Relaxed point defects in NbV3O10 (P-4m2)

Each is one defect in a periodic cell, named by the atoms that it adds and removes. Nearby atoms may have rearranged, and its site needn't be the most stable one. Unless it was free, the lattice is the bulk crystal's, which may come from another functional.

One Nb vacancy (Nb5O60V18, net moment 1 μB), relaxed in r2SCAN+rVV10:
83
Lattice="-6.6063 6.6063 -4.1113 6.6063 6.6063 -4.1113 0 -19.8189 0" pbc="T T T"
O -0.009 1.678 -7.774
O 0.04 8.012 -7.646
V 0.022 9.752 -7.52
V 0.007 3.599 -7.413
O 0.199 -6.979 -7.32
V 0.055 -2.709 -7.291
O -0.13 5.226 -6.772
O 0.166 -5.888 -6.554
O -0.061 -1.149 -6.619
O 0.004 -8.06 -6.53
O 0.172 -10.271 -5.353
O 3.867 -8.664 -5.332
O 0.118 2.862 -5.261
O 3.588 8.393 -5.322
O -3.653 -8.484 -5.227
O -3.571 -4.659 -5.172
O 3.54 -4.697 -5.201
O -0.018 -3.509 -5.236
V 3.648 -6.459 -5.108
O -3.255 -1.874 -5.081
O -3.592 1.781 -5.115
O 3.272 4.687 -5.087
O -3.586 4.99 -5.141
O -3.839 8.179 -5.089
O 3.386 1.812 -5.035
V -3.677 -6.707 -4.919
V 3.552 6.558 -4.854
O 1.973 -6.793 -4.761
O -1.91 -6.557 -4.754
O 3.083 -1.785 -4.822
V -3.592 0.019 -4.683
O -1.676 0.1 -4.552
V -3.059 6.632 -4.623
O -1.361 6.89 -4.625
Nb -0.014 -6.614 -4.497
O 1.666 6.812 -4.503
V 3.705 -9.989 -4.402
V 3.116 0.048 -4.365
V -3.643 -10.022 -4.328
V -3.467 3.369 -4.339
V -3.369 -3.32 -4.194
V 3.314 -3.319 -4.082
O 1.429 0.237 -4.147
V 3.392 3.27 -4.139
V 0.454 -9.851 -3.815
V 0.142 3.189 -3.678
O -2.258 -10.015 -3.568
O 4.475 -6.664 -3.649
V -0.069 -3.46 -3.627
O -2.007 3.326 -3.631
O 2.186 -9.763 -3.547
O -0.106 -8.187 -3.51
O -4.419 -6.676 -3.469
Nb 0.194 -13.061 -3.427
O -0.031 4.889 -3.367
O 4.003 -13.226 -3.339
O 5.063 -10.134 -3.281
O -1.855 -3.479 -3.299
O 0.043 -5.305 -3.24
O 1.924 -3.648 -3.227
O -4.769 -3.196 -3.164
O 0.204 -1.805 -3.178
Nb -0.439 0.004 -3.249
O 1.935 3.203 -3.24
O -4.7 3.377 -3.152
O -4.885 -9.985 -3.075
O 4.67 -3.29 -3.052
O -3.988 -0.041 -3.143
O 4.757 3.314 -3.085
O -3.389 -13.251 -3.021
O 3.734 0.077 -2.887
O -0.002 -11.153 -2.841
O -0.143 1.817 -2.625
O -1.165 -13.16 -1.73
O 1.301 -13.128 -1.688
O -1.528 -0.258 -1.726
O 1.396 -6.853 -1.348
O -1.627 -6.755 -1.144
O -0.005 -3.003 -0.816
O -0.06 -9.083 -0.742
O 0.142 -15.376 -0.622
Nb -0.121 -6.934 -0.231
Nb -0.07 -13.225 -0.089

One O vacancy (Nb6O59V18, net moment 2 μB), relaxed in r2SCAN+rVV10:
83
Lattice="-6.6063 6.6063 -4.1113 6.6063 6.6063 -4.1113 0 -19.8189 0" pbc="T T T"
Nb 0.059 -6.607 -8.098
Nb 0.046 0.009 -8.126
V -0.005 -3.289 -7.555
V 0.043 3.301 -7.527
V 0.005 9.938 -7.537
O 0.025 8.093 -7.218
O -0.054 -5.075 -7.082
O 0.222 -1.507 -7.085
O -0.196 1.506 -7.079
O 0.174 5.116 -7.113
O 0.144 -8.101 -7.018
V -3.29 -6.638 -5.484
V -3.28 6.63 -5.45
V 3.334 -6.568 -5.443
V 3.316 -0.045 -5.447
O -3.152 -11.354 -5.098
O -3.398 -8.416 -5.146
O -1.492 -6.646 -5.105
O -3.174 -4.739 -5.055
O 3.167 -1.855 -5.059
O -1.578 -0.21 -5.133
O 1.492 0.179 -5.112
O 3.462 1.827 -5.064
O -1.463 6.469 -5.097
V 3.323 6.612 -5.058
O 3.453 -11.252 -5.002
O 0.042 -10.005 -5.036
O 3.179 -8.396 -4.955
O 5.12 -6.784 -4.995
O 1.543 -6.45 -4.993
O 3.483 -4.782 -4.981
O 0.016 -3.37 -4.982
O -0.002 3.34 -5.021
O 3.2 4.659 -5.002
O -3.405 4.769 -5.037
O 5.13 6.479 -5.019
O 1.518 6.761 -5.008
O -3.396 -1.934 -4.898
O -3.153 1.819 -4.899
V -3.271 0.064 -4.558
V -3.279 -9.899 -4.176
V 3.321 -9.86 -4.065
V -3.288 -3.373 -4.051
V 3.325 -3.289 -4.09
Nb -6.538 -0.036 -4.121
Nb -0.009 -0.01 -4.102
V 3.325 3.235 -4.105
V -3.28 3.383 -4.051
Nb -0.023 -13.21 -3.992
Nb -0.001 -6.577 -4.017
V 0.047 -9.94 -3.447
V -0.014 -3.318 -3.394
V 0.04 3.3 -3.433
O -4.662 -10.014 -3.216
O -1.904 -9.775 -3.21
O 1.871 3.107 -3.16
O 4.776 3.361 -3.151
O 1.872 -10.032 -3.122
O 4.77 -9.75 -3.123
O -4.746 -3.507 -3.108
O 1.941 -3.412 -3.127
O -1.826 -3.243 -3.096
O 4.723 -3.129 -3.138
O -0.214 1.485 -3.052
O -4.672 3.263 -3.101
O -1.879 3.494 -3.11
O 0.159 -14.725 -2.962
O 3.325 -13.199 -3.015
O 0.077 -8.128 -3.036
O 0.163 -1.493 -3.036
O -3.271 -13.183 -2.926
O -0.184 -11.702 -2.936
O -3.284 -6.645 -2.93
O -0.037 -5.113 -2.89
O -3.296 0.005 -2.911
O 3.311 -0.005 -2.93
O 1.639 -6.599 -1.06
O 1.527 -13.025 -0.995
O -1.466 -6.765 -0.982
O 1.51 0.132 -0.964
O -0.008 -16.521 -0.922
O 0.021 -9.902 -0.893
O 0.052 -3.188 -0.902
